Relaxed structures from a DFT study of these cases:
- an O vacancy near the interface of amorphous SiO2 on amorphous InGaZnO4 (model 2)
- an O vacancy with added H near the interface of amorphous SiO2 on amorphous InGaZnO4 (model 2)

They can include metastable forms and reference structures, such as a clean host or a free molecule. Learned potentials proposed many of the starting structures, and made any amorphous part.

A periodic cell (Ga20HIn20O149Si35Zn20, charge +3), relaxed in HSE06:
245
Lattice="11 0 0 0 11 0 0 0 26.7144" pbc="T T T"
In 8.245 5.65 0.018
O 1.306 6.897 0.04
In 10.911 9.142 0.009
Zn 8.926 1.171 0.167
O 6.918 1.384 0.173
Zn 10.675 3.433 0.586
O 7.168 3.885 0.601
O 6.587 6.83 0.66
O 6.738 9.395 0.84
Zn 5.803 0.048 0.866
O 9.662 10.584 0.948
Ga 2.511 10.52 1.027
Zn 2.811 7.674 1.076
O 9.864 7.891 1.315
Zn 0.01 6.35 1.609
Zn 2.347 2.575 1.698
O 3.889 6.301 1.744
O 9.477 2.389 1.769
O 1.532 9.091 1.753
O 4.178 10.971 1.775
O 1.573 0.847 2.044
O 0.961 4.093 1.967
O 9.118 5.392 2.024
In 8.481 9.232 2.151
Zn 10.467 0.74 2.412
In 7.926 3.46 2.65
In 5.715 6.63 2.561
O 3.403 3.349 3.071
In 2.785 5.311 3.215
O 1.182 6.702 3.17
O 7.471 7.697 3.303
O 6.58 2.067 3.394
Ga 4.511 10.226 3.459
O 8.908 10.765 3.518
O 6.825 5.124 3.628
Ga 1.586 8.485 3.566
Ga 8.545 6.126 3.654
O 3.491 8.704 3.721
O 6.311 10.205 3.748
In 0.146 3.547 3.798
Zn 1.879 0.631 4.032
Zn 4.777 2.405 4.012
O 0.225 1.575 4.228
Ga 7.346 0.678 4.346
O 9.261 4.038 4.379
O 4.446 6.231 4.405
O 3.769 0.606 4.452
O 0.883 9.889 4.571
Zn 6.89 8.718 5.027
Zn 10.087 0.088 5.121
O 1.592 4.582 5.138
O 9.441 6.702 5.176
Ga 5.809 5.216 5.341
Ga 3.748 7.701 5.458
O 8.61 1.324 5.574
O 1.812 7.731 5.609
O 4.689 3.673 5.68
O 6.697 6.848 5.959
O 4.987 9.047 5.964
In 0.359 6.253 6.102
O 6.097 0.988 6.194
Ga 2.869 3.618 6.175
O 8.227 9.568 6.201
In 9.102 3.177 6.405
Ga 1.099 9.392 6.445
In 4.249 0.08 6.479
O 7.208 4.401 6.454
O 2.635 1.798 6.567
Ga 8.283 6.023 6.61
O 0.036 10.902 6.873
O 4.125 6.645 7.019
Zn 6.144 2.758 7.144
Zn 7.764 0.305 7.179
O 9.833 5.139 7.247
O 10.988 2.851 7.27
O 2.652 9.885 7.326
Ga 0.993 1.349 7.402
Zn 5.713 7.768 7.424
O 10.855 8.307 7.547
Ga 9.04 8.792 7.615
O 7.974 2.136 8.009
O 2.78 4.115 7.968
O 1.287 6.175 8.09
O 8.201 7.165 8.172
Zn 0.504 4.353 8.407
Ga 3.162 5.957 8.387
O 4.427 0.565 8.612
Zn 3.353 2.362 8.714
O 8.351 9.949 8.892
O 5.378 3.061 8.996
O 5.514 8.743 9.013
In 3.615 9.594 9.148
O 1.625 1.431 9.159
Ga 0.709 7.69 9.217
Ga 8.333 2.576 9.718
O 7.888 4.526 9.651
Ga 8.755 6.181 9.654
O 2.651 7.656 9.655
Ga 5.964 4.582 9.84
O 4.453 5.743 9.785
O 10.464 6.61 10.12
Zn 9.789 10.523 10.068
O 9.78 1.5 10.207
In 5.362 1.151 10.344
O 0.441 3.902 10.339
O 0.347 9.313 10.296
Ga 0.503 2.084 10.441
In 6.987 8.928 10.423
O 7.189 1.949 10.998
O 3.497 10.511 11.021
O 3.76 2.48 11.138
O 7.98 7.109 11.115
Ga 3.731 7 11.196
Zn 0.133 5.254 11.535
O 6.084 10.53 11.489
H 3.08 1.959 11.601
O 8.714 9.769 11.627
O 5.936 4.67 11.694
O 5.37 7.801 11.815
In 1.599 10.138 11.757
O 1.054 1.264 12.001
Ga 4.204 4.059 12.028
O 3.074 5.507 12.27
In 9.649 8.076 12.365
O 2.797 8.222 12.368
In 7.711 0.496 12.456
In 6.74 6.441 12.803
O 10.879 6.505 12.848
In 4.458 9.598 12.76
Zn 1.459 7.332 13.451
O 0.379 9.168 13.453
O 6.317 1.569 13.654
Zn 6.526 3.466 13.712
O 10.152 3.541 13.688
O 2.5 10.585 13.74
O 9.279 0.736 13.754
In 0.49 2.046 13.821
O 4.619 3.75 13.768
O 7.875 4.87 13.784
O 8.169 7.693 13.872
O 5.302 6.563 14.425
O 5.473 10.285 14.379
In 3.523 5.303 14.466
O 2.128 3.033 14.587
Si 1.275 9.995 14.572
Si 9.048 4.148 14.686
Si 5.612 0.783 14.921
O 0.294 0.219 15.093
Si 9.619 0.045 15.161
O 2.215 6.699 15.194
O 4.228 1.483 15.396
O 8.053 3.032 15.405
Si 8.241 8.171 15.431
O 9.047 9.573 15.362
Si 3.123 2.575 15.779
O 9.783 4.914 15.911
Si 5.385 7.365 15.851
O 4.113 8.354 15.944
O 1.589 9.115 15.871
O 6.73 8.207 16.006
O 6.633 0.972 16.187
O 3.814 4.041 16.259
Si 2.591 7.911 16.258
O 9.245 0.936 16.426
Si 7.934 1.859 16.543
O 9.035 7.257 16.47
O 2.255 2.059 17.013
O 5.142 6.194 16.955
Si 9.376 5.852 17.18
Si 4.648 4.755 17.495
O 2.457 7.512 17.783
O 5.895 3.85 17.875
O 8.015 2.494 18.008
O 8.133 5.17 17.962
O 0.398 0.796 18.315
O 10.528 6.14 18.259
Si 1.687 1.787 18.485
Si 7.371 3.868 18.549
O 3.629 4.852 18.703
O 1.243 3.166 19.199
O 9.833 9.711 19.303
O 2.832 1.041 19.363
Si 2.518 7.886 19.366
Si 10.714 0.061 19.584
O 2.959 9.412 19.57
Si 10.807 6.504 19.825
O 1.072 7.493 19.933
O 7.318 3.84 20.145
Si 3.731 5.391 20.233
O 3.585 6.987 20.156
Si 2.549 10.774 20.34
O 9.751 1.099 20.378
O 9.627 7.377 20.51
Si 1.167 3.908 20.638
O 0.05 5.085 20.577
Si 9.249 8.943 20.646
O 0.958 10.709 20.574
O 5.166 5.124 20.836
O 2.568 4.624 21.025
O 7.657 9.007 20.961
Si 6.446 4.362 21.406
O 0.91 2.758 21.743
O 3.283 10.978 21.747
Si 9.298 0.545 21.835
O 9.79 9.95 21.857
O 7.686 0.475 21.958
O 7.295 5.419 22.239
O 5.559 9.825 22.194
Si 7.151 9.944 22.204
O 5.906 3.115 22.28
Si 4.357 10.634 22.885
O 9.954 1.482 22.97
Si 0.39 2.209 23.157
O 9.548 4.909 23.427
O 8.793 7.325 23.365
Si 8.202 5.819 23.498
O 4.981 0.966 23.558
Si 5.348 2.529 23.654
O 7.721 9.613 23.696
O 1.312 1.161 24.003
O 3.698 9.73 24.052
O 3.957 3.236 24.17
O 0.434 3.434 24.204
O 0.868 5.954 24.355
Si 8.796 8.595 24.358
Si 10.713 4.829 24.505
O 6.461 2.814 24.808
O 10.218 9.147 24.813
O 7.446 5.58 24.876
O 3.132 7.256 24.871
Si 3.934 8.631 25.197
O 5.521 8.326 25.349
Si 2.02 6.232 25.445
Si 1.128 1.226 25.615
Si 3.441 3.397 25.68
O 8.11 8.086 25.777
O 2.748 4.83 25.894
O 10.155 4.859 26.062
O 10.721 1.799 26.164
O 2.338 2.264 26.229
O 1.416 10.754 26.231
Si 6.312 2.843 26.418
Si 6.657 8.181 26.466
O 4.699 3.071 26.692
O 3.496 9.146 26.666

A periodic cell (Ga20HIn20O149Si35Zn20, charge +2, net moment 1 μB), relaxed in HSE06:
245
Lattice="11 0 0 0 11 0 0 0 26.7144" pbc="T T T"
In 8.352 5.74 0.034
In 0.002 9.038 0.007
O 3.498 9.095 0.025
Zn 9.008 1.158 0.177
O 6.958 1.434 0.163
Zn 10.713 3.517 0.6
O 7.218 3.935 0.55
O 6.667 6.886 0.69
Zn 5.851 0.103 0.875
O 6.793 9.445 0.881
O 9.741 10.547 0.936
Ga 2.549 10.516 1.053
Zn 2.701 7.59 1.167
O 9.795 7.838 1.279
Zn 2.361 2.585 1.685
O 3.973 6.29 1.714
O 4.223 0.01 1.783
O 9.524 2.395 1.767
O 1.495 9.164 1.799
O 1 4.079 2.016
O 9.065 5.355 2.045
O 1.623 0.863 2.098
In 8.526 9.224 2.181
Zn 10.753 6.539 2.277
Zn 10.567 0.739 2.373
In 7.919 3.465 2.563
In 5.751 6.679 2.567
O 3.496 3.335 2.999
O 1.499 6.825 2.972
In 2.87 5.271 3.179
O 6.63 2.061 3.391
O 7.48 7.68 3.415
Ga 4.566 10.291 3.474
O 8.997 10.791 3.495
O 6.787 5.111 3.641
Ga 1.665 8.584 3.618
O 3.556 8.778 3.741
In 0.106 3.601 3.807
Ga 8.515 6.029 3.771
O 6.364 10.236 3.776
Zn 4.822 2.416 4.024
Zn 1.925 0.753 4.107
Ga 7.461 0.667 4.269
O 0.228 1.641 4.272
O 9.182 4.053 4.363
O 4.459 6.276 4.431
O 10.078 6.739 4.401
O 3.83 0.648 4.503
O 0.942 9.994 4.621
Zn 10.135 0.132 5.144
O 1.563 4.636 5.103
Zn 6.899 8.721 5.083
Ga 5.77 5.179 5.311
Ga 3.748 7.729 5.467
O 8.588 1.31 5.612
O 4.607 3.685 5.609
O 1.825 7.794 5.573
In 0.298 6.356 6.041
O 5.036 9.045 5.975
O 6.682 6.762 6.128
O 8.301 9.583 6.127
Ga 2.816 3.666 6.156
In 8.993 3.221 6.337
O 6.093 1.002 6.391
O 7.068 4.259 6.417
In 4.253 0.108 6.537
O 2.528 1.846 6.534
Ga 1.133 9.495 6.472
O 0.054 0.007 6.937
O 9.597 5.323 7.043
O 3.998 6.722 7.088
Zn 7.794 0.364 7.237
Zn 6.126 2.744 7.252
O 10.844 2.998 7.326
Ga 7.812 5.837 7.27
O 2.709 9.891 7.338
Ga 0.916 1.527 7.443
Zn 5.602 7.805 7.468
O 10.897 8.365 7.468
Ga 9.084 8.86 7.572
O 2.821 4.17 7.918
O 8.054 2.289 8.131
O 1.052 6.123 8.17
Zn 10.911 4.553 8.45
Ga 2.965 5.983 8.389
O 8.272 7.404 8.359
O 4.37 0.605 8.693
Zn 3.352 2.452 8.744
O 8.408 10.133 8.801
O 5.314 3.092 9.033
O 7.308 5.233 9.027
O 5.49 8.75 9.072
O 1.592 1.683 9.188
Ga 0.664 7.813 9.226
In 3.589 9.633 9.216
O 2.577 7.682 9.595
Ga 5.736 4.738 9.747
Ga 8.615 2.689 9.806
Ga 8.755 6.229 9.829
O 4.13 5.666 9.89
Zn 9.908 10.549 9.986
O 9.59 4.38 10.14
O 0.571 9.577 10.053
In 5.521 1.264 10.282
O 10.338 7.112 10.293
In 7.117 8.99 10.282
O 9.911 1.472 10.351
Ga 0.602 2.125 10.633
O 7.337 2.122 11.04
O 3.807 2.436 11.144
O 3.494 10.452 11.118
Ga 3.581 6.982 11.221
O 7.859 7.121 11.209
O 6.192 10.588 11.366
O 8.815 9.742 11.537
H 3.202 1.863 11.644
O 5.897 4.689 11.613
In 1.581 10.029 11.8
Zn 10.471 4.656 11.942
O 5.201 7.765 11.886
Ga 4.146 4.068 11.979
O 1.16 1.168 12.104
In 9.635 7.952 12.313
O 2.595 8.122 12.345
In 7.84 0.492 12.353
O 3.003 5.465 12.366
In 6.647 6.466 12.813
In 4.447 9.564 12.767
O 10.714 6.266 12.884
Zn 6.554 3.41 13.353
Zn 1.368 7.016 13.35
O 0.288 9.061 13.432
O 6.42 1.522 13.598
O 10.164 3.509 13.645
O 7.904 4.809 13.644
O 9.355 0.733 13.746
O 4.654 3.686 13.69
O 2.491 10.391 13.811
In 0.503 1.94 13.878
O 8.122 7.672 13.882
O 5.52 10.259 14.338
In 3.554 5.198 14.477
O 5.314 6.467 14.477
O 2.122 2.952 14.647
Si 9.02 4.146 14.646
Si 1.215 9.817 14.57
Si 5.683 0.764 14.86
O 0.299 0.09 15.12
Si 9.623 0.011 15.161
O 2.185 6.549 15.182
O 4.284 1.441 15.331
O 8.096 3.028 15.395
Si 8.184 8.166 15.426
O 8.949 9.59 15.366
Si 3.171 2.49 15.79
O 9.764 4.954 15.836
Si 5.352 7.314 15.873
O 4.047 8.267 15.899
O 1.471 8.927 15.876
O 6.678 8.185 16.026
O 6.681 0.956 16.147
Si 2.537 7.773 16.227
O 3.863 3.961 16.262
O 9.291 0.948 16.408
Si 7.967 1.856 16.522
O 9 7.274 16.475
O 2.357 1.95 17.048
O 5.128 6.158 16.997
Si 9.364 5.857 17.141
Si 4.656 4.703 17.511
O 2.464 7.411 17.771
O 5.904 3.815 17.919
O 8.135 5.144 17.915
O 8.031 2.476 17.998
O 10.518 6.121 18.226
O 0.441 0.741 18.319
Si 1.733 1.724 18.506
Si 7.396 3.852 18.55
O 3.618 4.793 18.703
O 1.281 3.119 19.183
Si 2.515 7.836 19.34
O 9.822 9.682 19.301
O 2.857 0.992 19.419
O 2.971 9.361 19.534
Si 10.735 0.01 19.582
Si 10.804 6.478 19.796
O 1.058 7.481 19.902
O 7.382 3.865 20.149
Si 3.744 5.351 20.227
O 3.567 6.942 20.153
O 9.797 1.073 20.371
Si 2.562 10.697 20.354
O 0.081 5.055 20.529
O 9.62 7.344 20.492
Si 1.191 3.87 20.621
O 0.97 10.623 20.567
Si 9.245 8.914 20.651
O 5.205 5.128 20.784
O 2.595 4.573 21.03
O 7.657 8.991 20.986
Si 6.484 4.39 21.398
O 0.919 2.722 21.721
Si 9.329 0.528 21.828
O 9.803 9.927 21.849
O 3.272 10.872 21.772
O 7.713 0.477 21.923
O 5.58 9.844 22.248
Si 7.172 9.957 22.221
O 5.919 3.15 22.26
O 7.304 5.452 22.252
Si 4.364 10.647 22.926
O 9.986 1.455 22.967
Si 0.413 2.205 23.156
O 9.587 4.969 23.389
O 8.797 7.378 23.354
O 4.946 1.035 23.508
Si 8.233 5.86 23.503
Si 5.345 2.584 23.639
O 7.769 9.673 23.708
O 1.352 1.188 24.016
O 3.978 3.328 24.165
O 0.446 3.457 24.16
O 3.743 9.814 24.155
O 0.924 5.974 24.274
Si 8.836 8.638 24.364
Si 10.755 4.866 24.469
O 6.482 2.831 24.775
O 3.227 7.293 24.776
O 10.264 9.163 24.816
O 7.512 5.619 24.896
Si 3.965 8.66 25.257
Si 2.053 6.343 25.366
O 5.562 8.396 25.398
Si 1.186 1.268 25.635
Si 3.465 3.501 25.682
O 8.142 8.14 25.777
O 2.754 4.932 25.891
O 10.204 4.886 26.018
O 10.78 1.847 26.181
O 2.377 2.348 26.227
O 1.495 10.809 26.251
Si 6.352 2.893 26.386
Si 6.706 8.234 26.499
O 1.321 7.136 26.573
O 4.744 3.158 26.664

A periodic cell (Ga20HIn20O149Si35Zn20, charge +1), relaxed in HSE06:
245
Lattice="11 0 0 0 11 0 0 0 26.7144" pbc="T T T"
In 8.31 5.735 0.007
O 3.483 9.139 0.05
In 10.97 9.108 0.069
Zn 9.002 1.217 0.206
O 6.939 1.459 0.181
O 7.19 3.951 0.549
Zn 10.728 3.569 0.583
O 6.649 6.893 0.706
Zn 5.846 0.108 0.874
O 6.802 9.465 0.891
O 9.723 10.631 1.009
Ga 2.528 10.572 1.099
Zn 2.678 7.63 1.182
O 9.774 7.963 1.37
Zn 2.39 2.596 1.718
O 3.966 6.323 1.701
O 4.222 0.062 1.785
O 9.531 2.466 1.753
O 1.481 9.21 1.819
O 1.046 4.118 1.971
O 9.053 5.415 2.009
O 1.639 0.905 2.175
Zn 10.733 6.632 2.302
In 8.487 9.326 2.272
Zn 10.561 0.809 2.436
In 7.913 3.486 2.564
In 5.737 6.698 2.586
O 3.497 3.371 3.048
O 1.502 6.876 2.962
In 2.864 5.313 3.166
O 7.455 7.706 3.445
O 6.648 2.116 3.473
Ga 4.57 10.319 3.46
Ga 1.67 8.642 3.638
O 8.937 10.875 3.595
O 6.797 5.128 3.651
Ga 8.515 6.073 3.748
O 3.572 8.797 3.724
In 0.148 3.667 3.754
O 6.368 10.261 3.766
Zn 4.824 2.437 4.047
O 0.155 1.711 4.25
Zn 1.918 0.883 4.287
O 9.217 4.112 4.288
O 4.471 6.267 4.415
O 10.077 6.783 4.385
O 3.868 0.661 4.527
Ga 7.372 0.722 4.465
O 0.961 10.06 4.642
O 1.56 4.693 5.09
Zn 6.907 8.739 5.104
Zn 10.136 0.152 5.17
Ga 5.79 5.177 5.33
Ga 3.753 7.726 5.444
O 1.838 7.84 5.545
O 8.646 1.364 5.745
O 4.635 3.684 5.678
O 5.072 9.008 5.962
In 0.293 6.427 6.05
O 6.192 0.972 6.234
In 9.09 3.299 6.222
Ga 2.793 3.691 6.157
O 6.667 6.687 6.181
O 8.297 9.576 6.172
O 2.318 1.901 6.307
O 7.151 4.184 6.419
In 4.364 0.024 6.506
Ga 1.146 9.536 6.492
O 0.049 0.018 6.952
O 9.622 5.314 6.983
O 3.98 6.709 7.032
Zn 6.094 2.74 7.18
Zn 7.895 0.33 7.306
Ga 7.824 5.784 7.326
O 2.745 9.93 7.322
O 10.907 8.355 7.42
Ga 0.891 1.549 7.474
O 10.698 2.944 7.506
Zn 5.581 7.75 7.503
Ga 9.085 8.823 7.62
O 2.808 4.159 7.923
O 1.068 6.129 8.138
O 8.315 7.33 8.349
Ga 2.978 6.005 8.378
O 7.71 1.979 8.501
Zn 10.91 4.596 8.48
O 4.494 0.669 8.568
Zn 3.42 2.508 8.862
O 8.416 10.059 8.857
O 5.321 3.159 9.026
O 5.514 8.831 9.012
O 1.707 1.621 9.149
O 7.346 5.162 9.066
Ga 0.68 7.829 9.221
In 3.621 9.725 9.223
O 2.586 7.734 9.552
In 6.084 1.3 9.817
O 4.228 5.821 9.792
Ga 8.711 2.747 9.906
Ga 5.736 4.757 9.883
Ga 8.788 6.203 9.87
O 0.526 9.572 10.008
O 9.671 4.395 10.133
Zn 9.853 10.556 10.094
O 10.028 1.51 10.188
O 10.383 7.093 10.283
In 7.031 8.963 10.405
Ga 0.753 1.902 10.664
H 3.587 2.947 10.672
O 3.439 10.481 11.1
O 7.466 2.277 11.225
Ga 3.684 7.025 11.173
O 7.925 7.158 11.211
O 6.245 10.76 11.196
O 1.153 3.438 11.643
O 8.768 9.774 11.635
O 6.029 4.865 11.658
O 5.308 7.9 11.822
In 1.56 9.904 11.775
Ga 3.011 3.779 11.872
Zn 10.64 4.65 12.031
O 0.816 0.813 12.127
O 2.887 5.607 12.274
In 9.664 7.976 12.345
O 2.697 8.145 12.335
In 7.75 0.514 12.481
In 6.731 6.449 12.816
In 4.367 9.618 12.779
Zn 6.295 3.396 12.874
O 10.732 6.305 12.904
O 4.204 3.492 13.258
Zn 1.464 6.925 13.264
O 0.317 9.031 13.402
O 10.012 3.475 13.617
O 6.399 1.658 13.66
In 0.364 1.911 13.781
O 7.705 4.731 13.788
O 9.284 0.708 13.87
O 8.165 7.615 13.908
O 2.522 10.345 13.854
O 5.609 10.326 14.213
In 3.692 5.164 14.276
O 5.316 6.483 14.411
Si 1.215 9.783 14.562
O 1.955 2.819 14.687
Si 8.891 4.069 14.665
Si 5.668 0.808 14.847
O 0.29 0.027 15.149
O 2.293 6.466 15.107
Si 9.629 10.94 15.243
O 4.236 1.415 15.292
Si 8.19 8.105 15.449
O 9.007 9.489 15.395
O 8.152 2.919 15.527
Si 3.107 2.457 15.737
O 9.704 4.926 15.804
Si 5.345 7.299 15.828
O 1.447 8.825 15.83
O 4.051 8.26 15.875
O 6.659 8.184 15.983
O 3.889 3.936 16.112
O 6.631 0.89 16.169
Si 2.548 7.699 16.153
O 9.238 0.78 16.543
Si 7.942 1.74 16.591
O 8.914 7.211 16.559
O 5.148 6.113 16.926
O 2.442 1.982 17.108
Si 9.328 5.772 17.137
Si 4.647 4.655 17.405
O 2.464 7.353 17.707
O 5.874 3.763 17.878
O 8.137 5.024 17.936
O 7.944 2.335 18.085
O 10.488 6.05 18.226
O 0.469 0.725 18.315
Si 1.753 1.72 18.517
Si 7.351 3.757 18.55
O 3.611 4.761 18.61
O 1.254 3.102 19.189
Si 2.502 7.812 19.258
O 9.807 9.681 19.304
O 2.853 0.984 19.46
O 2.955 9.34 19.469
Si 10.742 10.997 19.566
Si 10.795 6.459 19.771
O 1.046 7.471 19.835
Si 3.748 5.332 20.129
O 3.555 6.921 20.075
O 7.338 3.808 20.154
Si 2.555 10.651 20.334
O 9.825 1.065 20.376
O 0.097 5.061 20.549
O 9.628 7.338 20.491
Si 1.199 3.869 20.612
O 0.965 10.574 20.555
O 5.207 5.142 20.712
Si 9.251 8.907 20.656
O 2.623 4.556 20.97
O 7.665 8.985 21.012
Si 6.459 4.404 21.373
O 0.947 2.733 21.733
Si 9.353 0.523 21.829
O 3.261 10.78 21.761
O 7.737 0.477 21.94
O 9.811 9.918 21.86
O 7.297 5.471 22.215
Si 7.189 9.961 22.243
O 5.867 3.206 22.276
O 5.598 9.858 22.278
Si 4.355 10.644 22.923
O 10.007 1.458 22.966
Si 0.426 2.222 23.161
O 9.577 4.976 23.369
O 8.8 7.38 23.372
O 4.888 1.068 23.464
Si 8.217 5.863 23.479
Si 5.296 2.609 23.638
O 7.773 9.674 23.736
O 1.36 1.213 24.037
O 3.939 3.354 24.182
O 0.446 3.486 24.153
O 3.751 9.839 24.18
O 0.907 6.01 24.28
Si 8.834 8.635 24.391
Si 10.744 4.892 24.453
O 6.434 2.822 24.782
O 3.208 7.328 24.81
O 7.481 5.603 24.862
O 10.248 9.179 24.866
Si 3.955 8.69 25.29
Si 2.023 6.382 25.388
O 5.553 8.418 25.432
Si 1.172 1.301 25.652
Si 3.435 3.536 25.7
O 8.134 8.108 25.793
O 2.723 4.964 25.905
O 10.179 4.915 25.996
O 10.762 1.889 26.169
O 2.358 2.378 26.248
O 1.47 10.851 26.293
Si 6.319 2.906 26.392
Si 6.704 8.244 26.526
O 1.288 7.17 26.594
O 4.716 3.192 26.68

A periodic cell (Ga20In20O150Si35Zn20), relaxed in r2SCAN:
245
Lattice="11 0 0 0 11 0 0 0 26.7144" pbc="T T T"
O 1.318 6.941 0.008
In 8.346 5.864 0.126
Zn 8.957 1.077 0.185
O 6.986 1.445 0.163
Zn 10.627 3.397 0.59
O 7.189 3.986 0.579
O 6.585 6.982 0.677
O 6.777 9.565 0.883
Ga 2.527 10.506 1.047
O 9.738 10.484 0.952
O 9.752 7.669 1.088
Zn 2.787 7.646 1.179
Zn 6.011 0.323 1.365
Zn 0.018 6.23 1.615
Zn 2.295 2.56 1.714
O 3.887 6.238 1.716
O 9.464 2.313 1.753
O 1.469 9.084 1.755
O 4.198 10.941 1.792
O 0.926 4.09 1.943
O 1.567 0.823 2.043
O 9.14 5.309 2.074
In 8.513 9.135 2.145
Zn 10.474 0.681 2.438
In 7.887 3.398 2.598
In 5.712 6.612 2.57
O 3.45 3.314 2.995
O 1.176 6.691 3.116
O 6.521 1.851 3.16
In 2.789 5.271 3.237
O 7.53 7.612 3.325
Ga 4.48 10.144 3.464
O 8.898 10.702 3.503
O 6.78 5.038 3.615
Ga 1.54 8.462 3.597
Ga 8.554 5.984 3.739
O 3.455 8.63 3.672
O 6.299 10.127 3.698
In 0.122 3.551 3.838
Zn 4.769 2.335 3.975
Zn 1.871 0.646 4.077
O 0.193 1.548 4.203
O 3.764 0.562 4.427
Ga 7.307 0.61 4.371
O 9.189 4.025 4.379
O 4.436 6.201 4.408
O 0.852 9.89 4.578
Zn 6.904 8.661 5.021
Zn 10.06 0.046 5.123
O 1.628 4.57 5.107
O 9.426 6.656 5.249
Ga 5.785 5.168 5.344
O 8.608 1.325 5.521
Ga 3.725 7.664 5.465
O 4.694 3.585 5.631
O 1.795 7.715 5.587
O 4.976 9.017 5.917
O 6.669 6.824 5.955
O 6.123 0.951 6.088
Ga 2.859 3.548 6.152
In 0.35 6.213 6.167
O 8.238 9.557 6.173
In 9.086 3.163 6.431
In 4.244 0.053 6.46
O 2.589 1.723 6.499
O 7.18 4.382 6.458
Ga 1.073 9.373 6.462
Ga 8.24 6.014 6.67
O 10.984 10.878 6.892
O 4.11 6.615 7.025
Zn 6.145 2.717 7.121
Zn 7.787 0.288 7.19
O 0.045 2.881 7.158
O 2.637 9.857 7.31
Ga 0.961 1.327 7.421
O 9.751 5.118 7.407
Zn 5.7 7.743 7.431
O 10.86 8.264 7.56
Ga 9.048 8.798 7.619
O 2.808 4.063 7.936
O 7.967 2.105 7.994
O 1.284 6.122 8.149
O 8.162 7.196 8.196
Zn 0.453 4.304 8.44
Ga 3.161 5.894 8.396
O 4.472 0.553 8.548
Zn 3.366 2.327 8.698
O 5.462 3.046 8.949
O 8.367 9.993 8.87
O 5.507 8.751 8.99
O 1.65 1.371 9.146
In 3.602 9.614 9.151
Ga 0.713 7.671 9.258
Ga 8.778 6.13 9.619
Ga 8.417 2.583 9.704
O 7.889 4.497 9.692
O 2.645 7.678 9.67
O 4.427 5.731 9.804
Ga 5.951 4.558 9.87
O 9.911 1.543 10.011
Zn 9.815 10.603 10.076
O 10.454 6.62 10.183
In 5.419 1.158 10.302
O 0.353 3.885 10.342
In 7.009 8.929 10.39
O 0.266 9.23 10.387
Ga 0.68 2.079 10.54
O 3.804 2.634 10.716
O 7.27 1.963 11.015
O 3.489 10.556 11.017
O 7.983 7.089 11.082
Ga 3.729 7.037 11.19
O 6.095 10.539 11.483
O 2.596 2.575 11.647
Zn 0.147 5.203 11.585
O 8.725 9.784 11.609
O 5.839 4.649 11.734
O 5.375 7.82 11.812
In 1.593 10.135 11.773
O 0.557 0.976 12.039
Ga 3.941 4.021 11.988
In 9.733 8.05 12.205
O 3.001 5.603 12.281
O 2.809 8.273 12.395
In 7.738 0.484 12.468
In 4.472 9.657 12.742
In 6.764 6.446 12.764
O 10.897 6.464 12.887
Zn 6.441 3.494 13.363
Zn 1.474 7.328 13.435
O 0.396 9.125 13.53
O 6.329 1.617 13.641
O 10.146 3.52 13.653
O 4.507 3.704 13.709
In 0.5 2.007 13.798
O 7.839 4.821 13.777
O 8.229 7.676 13.829
O 2.485 10.645 13.78
O 9.201 0.756 13.877
In 3.533 5.336 14.42
O 5.324 6.554 14.424
O 5.503 10.322 14.382
Si 1.277 10.005 14.604
O 2.05 3.058 14.664
Si 9.034 4.107 14.659
Si 5.63 0.832 14.904
Si 9.614 0.029 15.233
O 0.281 0.211 15.157
O 2.23 6.722 15.225
O 4.233 1.505 15.386
Si 8.283 8.143 15.382
O 9.088 9.538 15.411
O 8.127 3.005 15.469
Si 3.139 2.607 15.761
Si 5.421 7.369 15.834
O 9.801 4.904 15.871
O 1.641 9.165 15.933
O 6.768 8.208 15.969
O 4.156 8.368 15.954
O 6.622 0.994 16.202
O 3.852 4.071 16.245
Si 2.628 7.937 16.262
O 9.224 0.859 16.546
O 9.036 7.234 16.469
Si 7.946 1.841 16.576
O 5.198 6.219 16.977
O 2.35 2.087 17.06
Si 9.397 5.825 17.143
Si 4.667 4.782 17.485
O 2.512 7.533 17.801
O 5.888 3.87 17.943
O 8.169 5.143 17.962
O 7.987 2.466 18.062
O 10.549 6.126 18.242
O 0.449 0.803 18.308
Si 1.726 1.811 18.494
Si 7.383 3.867 18.572
O 3.627 4.895 18.69
O 1.241 3.187 19.199
O 9.842 9.729 19.286
O 2.846 1.077 19.422
Si 2.53 7.909 19.375
Si 10.732 0.077 19.563
O 2.976 9.434 19.61
Si 10.811 6.519 19.8
O 1.065 7.529 19.917
O 7.363 3.886 20.18
Si 3.745 5.406 20.227
O 3.574 7.004 20.197
O 9.772 1.128 20.349
Si 2.551 10.796 20.376
O 9.618 7.39 20.484
Si 1.177 3.922 20.642
O 0.071 5.115 20.586
Si 9.242 8.961 20.627
O 0.956 10.715 20.583
O 5.189 5.151 20.824
O 7.646 9.033 20.943
O 2.592 4.619 21.027
Si 6.457 4.382 21.43
O 0.912 2.764 21.739
O 3.27 0.004 21.791
Si 9.293 0.577 21.802
O 9.782 9.978 21.833
O 7.673 0.519 21.876
O 5.546 9.849 22.204
Si 7.14 9.992 22.179
O 5.885 3.118 22.261
O 7.266 5.418 22.331
O 9.94 1.504 22.948
Si 4.351 10.655 22.929
Si 0.386 2.219 23.16
O 9.576 4.995 23.435
O 8.732 7.4 23.351
O 5.005 0.984 23.578
Si 8.209 5.872 23.558
Si 5.361 2.554 23.667
O 7.75 9.723 23.661
O 1.311 1.164 23.988
O 3.664 9.762 24.083
O 3.965 3.257 24.172
O 0.423 3.451 24.191
O 0.914 5.962 24.341
Si 8.788 8.675 24.351
Si 10.735 4.859 24.524
O 6.499 2.871 24.783
O 3.184 7.258 24.848
O 10.246 9.162 24.774
O 7.525 5.657 24.972
Si 3.922 8.66 25.237
Si 2.061 6.251 25.443
O 5.522 8.459 25.368
Si 1.146 1.208 25.615
Si 3.462 3.402 25.701
O 8.069 8.252 25.761
O 2.765 4.84 25.903
O 10.723 1.77 26.14
O 10.198 4.873 26.079
O 2.349 2.265 26.21
O 1.458 10.74 26.211
Si 6.375 2.904 26.407
Si 6.644 8.359 26.513
O 4.745 3.086 26.674
In 10.977 9.037 26.699
O 3.433 9.092 26.707
